Relaxed structures: Si0.5Ge0.5/Si0.625Ge0.375 on Si0.75Ge0.25(001)

Each layer is strained to the substrate's lattice, and an alloy is one quasirandom cell.

A superlattice of the two layers (Ge38Si58), relaxed in r2SCAN:
96
Lattice="7.7584 0 0 0 7.7584 0 0 0 33.269" pbc="T T T"
Ge 0.01 0.007 0.719
Ge 3.868 0.004 0.694
Si 0.004 3.871 0.695
Si 3.875 3.873 0.672
Si 1.948 3.894 2.039
Si 5.81 3.855 2.03
Si 5.809 0.024 2.09
Si 1.949 7.743 2.111
Si 5.792 1.956 3.427
Si 1.966 5.799 3.43
Ge 5.794 5.803 3.434
Ge 1.966 1.958 3.453
Si 3.912 1.971 4.834
Ge 7.721 1.972 4.843
Ge 0.033 5.786 4.839
Si 3.851 5.787 4.828
Si 3.881 3.88 6.199
Ge 3.88 7.757 6.197
Si 7.757 3.88 6.258
Ge -0.001 7.757 6.261
Ge 1.957 3.849 7.621
Ge 5.802 3.911 7.622
Ge 1.959 0.032 7.683
Ge 5.8 7.726 7.684
Si 1.973 1.96 9.076
Ge 5.788 1.959 9.075
Ge 1.971 5.801 9.076
Si 5.786 5.798 9.076
Ge 0.032 1.974 10.467
Si 3.853 1.973 10.471
Si 3.909 5.785 10.47
Ge 7.725 5.785 10.466
Ge 3.883 7.757 11.837
Ge 7.756 -0.001 11.888
Si 0 3.88 11.898
Si 3.881 3.88 11.852
Si 1.952 3.912 13.221
Si 5.808 3.85 13.224
Si 1.954 7.726 13.245
Si 5.806 0.03 13.261
Ge 1.966 1.94 14.588
Si 5.796 1.948 14.618
Si 1.965 5.818 14.611
Ge 5.795 5.812 14.61
Si 3.893 1.941 15.988
Ge 7.745 1.94 16.015
Ge 0.03 5.819 16.026
Si 3.854 5.819 15.998
Si 0.003 0.006 17.42
Ge 3.877 0.006 17.393
Si 0.031 3.874 17.41
Ge 3.847 3.874 17.383
Si 1.916 0.01 18.786
Si 5.843 0.018 18.776
Si 1.915 3.87 18.803
Ge 5.844 3.86 18.78
Si 1.927 5.827 20.133
Si 1.926 1.931 20.156
Si 5.832 1.913 20.165
Ge 5.83 5.846 20.183
Si 0 1.929 21.538
Si 3.879 1.928 21.481
Si 0.041 5.827 21.547
Si 3.838 5.828 21.5
Ge 3.871 0.002 22.901
Si 0.028 3.881 22.878
Ge 3.847 3.874 22.87
Si 0.007 7.754 22.906
Si 1.912 0.023 24.277
Si 1.912 3.855 24.277
Ge 5.845 3.913 24.273
Si 5.844 7.728 24.273
Si 1.921 1.934 25.63
Ge 5.837 1.913 25.658
Ge 1.948 5.824 25.653
Si 5.81 5.847 25.682
Ge 3.84 1.93 27.032
Si 3.896 5.832 27.04
Ge 0.041 1.93 27.096
Ge 7.74 5.83 27.102
Ge 3.849 3.904 28.44
Si 0.011 0.004 28.513
Si 0.029 3.878 28.473
Ge 3.87 7.736 28.482
Ge 5.84 3.849 29.838
Si 5.84 0.028 29.854
Si 1.918 3.892 29.859
Si 1.919 7.747 29.884
Si 1.935 1.948 31.207
Si 5.822 1.92 31.246
Si 1.929 5.811 31.238
Ge 5.829 5.838 31.239
Si 0.011 1.958 32.584
Si 3.867 1.958 32.567
Si 0.021 5.799 32.619
Si 3.857 5.799 32.591
